Relaxed surfaces of CoGe2O6 (P42/mnm)

Miller indices refer to the conventional cell with roughly a = 4.4 Å, c = 8.6 Å. A slab's termination, or an adsorbate's site, needn't be the most stable one. Unless it was free, the lattice is the bulk crystal's, which may come from another functional.

A (110) slab with H added as an adsorbate (8 Co, 16 Ge, 1 H and 48 O atoms, net moment 0.2 μB), relaxed in r2SCAN with the first 21 atoms held:
73
Lattice="6.1539 0 0 0 8.6402 0 0 0 25.6827" pbc="T T F"
O 3.053 1.338 5.692
O 3.072 4.321 5.736
O 3.088 7.304 5.692
Co 3.071 0 6.845
O 4.994 0.002 6.803
O 1.155 2.824 6.758
O 4.985 2.824 6.76
Ge 3.073 2.889 6.829
O 1.155 5.819 6.757
Ge 3.067 5.752 6.829
O 4.986 5.815 6.76
O 1.146 8.639 6.806
Co 6.148 4.32 6.919
Ge 6.146 1.452 7.123
Ge 6.148 7.189 7.124
O 3.074 1.443 8.08
O 3.069 7.199 8.08
O 3.07 4.321 8.16
O -0.001 1.447 8.905
O 6.15 4.321 8.887
O 6.145 7.194 8.905
O 1.859 0.001 10.019
O 4.285 0 10.02
Ge 3.073 1.455 9.987
O 1.882 2.883 10.02
O 4.264 2.881 10.022
Co 3.072 4.321 9.979
O 1.88 5.761 10.02
O 4.263 5.758 10.022
Ge 3.071 7.187 9.988
Co 6.15 0.001 10.097
Ge 6.149 2.903 10.097
Ge 6.149 5.739 10.097
O 0 1.442 11.266
O 6.151 4.321 11.339
O 6.147 7.2 11.266
O 3.073 1.439 11.908
O 3.068 4.321 11.856
O 3.064 7.202 11.908
Co 3.071 0 13.087
O 4.937 0.001 13.147
Ge 3.068 2.9 13.065
Ge 3.072 5.741 13.065
O 1.203 0 13.158
Ge 6.148 1.441 13.168
O 1.18 2.88 13.179
O 4.964 2.887 13.169
Co 6.147 4.321 13.191
O 1.177 5.755 13.18
O 4.961 5.76 13.17
Ge 6.145 7.2 13.168
O 3.082 1.458 14.289
O 3.074 4.32 14.284
O 3.071 7.183 14.29
O 6.132 1.425 15.073
O 6.137 4.321 15.126
O 6.128 7.218 15.075
Ge 3.062 1.451 16.062
Ge 3.061 7.188 16.062
Co 3.056 4.319 16.213
Co 6.136 0 16.331
Ge 6.144 2.814 16.295
Ge 6.141 5.827 16.299
O 1.903 0.001 16.374
O 1.892 2.842 16.419
O 1.892 5.797 16.419
O 4.216 8.638 16.387
O 4.226 2.846 16.466
O 4.226 5.793 16.463
O 6.133 1.372 17.481
O 6.144 7.264 17.484
O 0.039 4.319 17.555
H 5.478 4.318 18.203

A (110) slab with H added as an adsorbate (8 Co, 16 Ge, 1 H and 48 O atoms, net moment 1 μB), relaxed in r2SCAN with the first 21 atoms held:
73
Lattice="6.1539 0 0 0 8.6402 0 0 0 25.6827" pbc="T T F"
O 3.053 1.338 5.692
O 3.072 4.321 5.736
O 3.088 7.304 5.692
Co 3.071 0 6.845
O 4.994 0.002 6.803
O 1.155 2.824 6.758
O 4.985 2.824 6.76
Ge 3.073 2.889 6.829
O 1.155 5.819 6.757
Ge 3.067 5.752 6.829
O 4.986 5.815 6.76
O 1.146 8.639 6.806
Co 6.148 4.32 6.919
Ge 6.146 1.452 7.123
Ge 6.148 7.189 7.124
O 3.074 1.443 8.08
O 3.069 7.199 8.08
O 3.07 4.321 8.16
O -0.001 1.447 8.905
O 6.15 4.321 8.887
O 6.145 7.194 8.905
O 1.858 0.001 10.019
O 4.286 0.001 10.014
Ge 3.072 1.456 9.977
O 1.882 2.879 10.025
O 4.262 2.877 10.02
Co 3.072 4.321 9.983
O 1.881 5.764 10.025
O 4.261 5.761 10.02
Ge 3.072 7.185 9.979
Co 6.147 0.002 10.104
Ge 6.148 2.906 10.105
Ge 6.149 5.735 10.104
O 6.149 1.433 11.277
O 6.145 4.319 11.325
O 6.143 7.21 11.275
O 3.083 1.433 11.907
O 3.08 4.321 11.854
O 3.077 7.209 11.906
Co 3.075 0.002 13.079
Ge 3.076 2.908 13.072
Ge 3.076 5.736 13.074
O 1.188 5.761 13.142
O 1.212 0.004 13.162
O 4.94 0.003 13.178
Ge 0 1.458 13.215
O 1.189 2.876 13.156
O 4.964 2.879 13.173
Co 0.001 4.322 13.195
O 4.962 5.764 13.162
Ge 0 7.185 13.203
O 3.071 1.447 14.273
O 3.07 4.322 14.286
O 3.064 7.197 14.276
O 0.024 4.327 15.021
O 0.02 1.439 15.129
O 0.02 7.184 15.091
Ge 3.098 1.449 16.049
Ge 3.089 7.191 16.06
Co 3.092 4.322 16.245
Ge 0.013 2.906 16.333
Co 0.013 8.598 16.326
O 1.932 0.004 16.409
O 1.932 2.818 16.45
O 4.256 2.831 16.382
Ge 0.013 5.759 16.362
O 1.935 5.809 16.431
O 4.251 5.811 16.402
O 4.251 8.634 16.364
O 0.009 4.319 17.449
O 0.017 7.286 17.479
O 6.094 1.417 17.57
H 0.669 1.395 18.201

A (110) slab (8 Co, 16 Ge and 48 O atoms), relaxed in r2SCAN with the first 21 atoms held:
72
Lattice="6.1539 0 0 0 8.6402 0 0 0 25.6827" pbc="T T F"
O 3.053 1.338 5.692
O 3.072 4.321 5.736
O 3.088 7.304 5.692
Co 3.071 0 6.845
O 4.994 0.002 6.803
O 1.155 2.824 6.758
O 4.985 2.824 6.76
Ge 3.073 2.889 6.829
O 1.155 5.819 6.757
Ge 3.067 5.752 6.829
O 4.986 5.815 6.76
O 1.146 8.639 6.806
Co 6.148 4.32 6.919
Ge 6.146 1.452 7.123
Ge 6.148 7.189 7.124
O 3.074 1.443 8.08
O 3.069 7.199 8.08
O 3.07 4.321 8.16
O -0.001 1.447 8.905
O 6.15 4.321 8.887
O 6.145 7.194 8.905
O 1.858 0.001 10.017
O 4.286 0.001 10.017
Ge 3.072 1.457 9.978
O 1.882 2.88 10.023
O 4.262 2.877 10.023
Co 3.071 4.321 9.984
O 1.881 5.764 10.023
O 4.261 5.761 10.023
Ge 3.072 7.185 9.979
Co 6.149 0.001 10.102
Ge 6.148 2.907 10.105
Ge 6.149 5.734 10.105
O 6.152 1.433 11.274
O 6.149 4.321 11.325
O 6.146 7.208 11.274
O 3.074 1.433 11.908
O 3.071 4.321 11.857
O 3.068 7.208 11.907
Co 3.072 0.001 13.079
Ge 3.071 2.907 13.077
Ge 3.072 5.734 13.077
O 1.209 0.001 13.165
O 4.934 0 13.164
Ge 6.148 1.457 13.204
O 1.185 2.877 13.159
O 4.959 2.88 13.158
Co 6.148 4.321 13.197
O 1.184 5.761 13.16
O 4.958 5.764 13.158
Ge 6.148 7.185 13.203
O 3.076 1.446 14.277
O 3.072 4.321 14.295
O 3.068 7.194 14.277
O 6.148 4.32 15.022
O 6.15 1.442 15.101
O 6.144 7.199 15.102
Ge 3.071 1.45 16.059
Ge 3.071 7.188 16.058
Co 6.148 0 16.337
Co 3.071 4.319 16.262
O 1.918 0.001 16.376
O 1.909 2.822 16.422
O 4.232 2.824 16.422
Ge 6.151 2.887 16.352
O 1.909 5.815 16.422
O 4.233 5.817 16.424
Ge 6.145 5.751 16.352
O 4.224 8.637 16.377
O 6.148 4.319 17.445
O 6.131 1.336 17.49
O 0.011 7.302 17.49
